Relaxed structures: In0.1875Al0.125Ga0.6875As/Al0.625Ga0.375As0.3125P0.6875 on GaAs(001)

Each layer is strained to the substrate's lattice, and an alloy is one quasirandom cell.

A superlattice of the two layers (Al17As30Ga26In5P18), relaxed in r2SCAN:
96
Lattice="7.9917 0 0 0 7.9917 0 0 0 33.5981" pbc="T T T"
Ga 0.001 4.033 0.72
Ga 3.995 3.999 0.712
In 3.994 7.99 0.717
In 0.002 7.954 0.759
As 1.987 4.004 2.156
As 6.004 4.003 2.155
As 2.01 7.989 2.367
As 5.982 7.989 2.363
Ga 1.98 2.055 3.661
Ga 6.011 2.055 3.66
Ga 1.99 5.94 3.672
Ga 6.001 5.94 3.669
As 3.996 2.104 5.035
As -0.001 2.007 5.119
As 3.996 5.892 5.051
As 7.989 5.984 5.116
Ga 0 3.998 6.536
Ga 3.996 3.995 6.546
In 3.994 0.005 6.56
Al -0.001 7.989 6.56
As 1.995 3.986 7.954
As 5.997 3.994 7.953
As 6.088 0.001 8.092
As 1.898 7.99 8.094
Al 1.981 2.043 9.437
Ga 6.01 2.05 9.439
Ga 1.983 5.936 9.433
Ga 6.009 5.941 9.435
As 3.994 2.091 10.827
As 3.996 5.906 10.828
As 0.003 2.111 10.862
As -0.001 5.885 10.864
In 3.998 0.003 12.367
In 7.989 0.003 12.368
Ga 3.998 3.998 12.352
Ga 7.989 3.997 12.394
As 2.007 3.997 13.811
As 5.984 3.998 13.814
As 1.998 0.004 13.992
As 5.994 0.003 13.997
Ga 1.999 2.045 15.312
Ga 5.993 2.046 15.315
Ga 1.996 5.952 15.306
Ga 5.996 5.95 15.311
As 0.002 2.026 16.731
As 3.994 2.029 16.728
As 0.002 5.97 16.731
As 3.994 5.966 16.713
Al 0.001 0.003 18.126
Ga 3.995 7.986 18.102
Ga 0.004 3.997 18.173
Ga 3.992 4.006 18.162
P 2.01 7.988 19.443
P 5.982 7.988 19.438
P 2.008 4.003 19.496
P 5.984 4.004 19.477
Al 2.045 1.985 20.77
Al 5.948 1.995 20.754
Al 2.01 6.01 20.795
Al 5.983 6.001 20.779
P 4.005 1.987 22.127
As 7.985 1.987 22.117
P 4.004 6.005 22.119
P 7.984 6.01 22.089
Ga 3.999 4.002 23.438
Al 7.989 4.056 23.438
Al 7.948 7.937 23.482
Al 4.04 7.986 23.468
As 1.996 7.978 24.836
P 5.997 7.976 24.841
As 1.991 4.009 24.852
As 6 4.009 24.854
Al 6.041 1.946 26.198
Al 1.95 1.986 26.235
Ga 5.991 6.042 26.24
Ga 2.001 6.002 26.277
As 4.005 1.976 27.565
P 7.982 1.975 27.582
P 4.005 6.013 27.573
P 7.984 6.012 27.582
Ga 4.007 4.045 28.895
Ga 7.982 4 28.875
Al -0.001 7.986 28.943
Ga 3.997 7.94 28.96
P 1.999 4.01 30.187
P 5.994 4.01 30.206
P 1.999 7.973 30.281
P 5.993 7.973 30.284
Al 2.046 2.034 31.519
Al 5.946 2.03 31.527
Al 1.995 5.951 31.572
Al 5.998 5.955 31.579
As 0.002 2.084 32.861
P 3.994 2.097 32.877
P 0.002 5.902 32.879
P 3.994 5.894 32.878
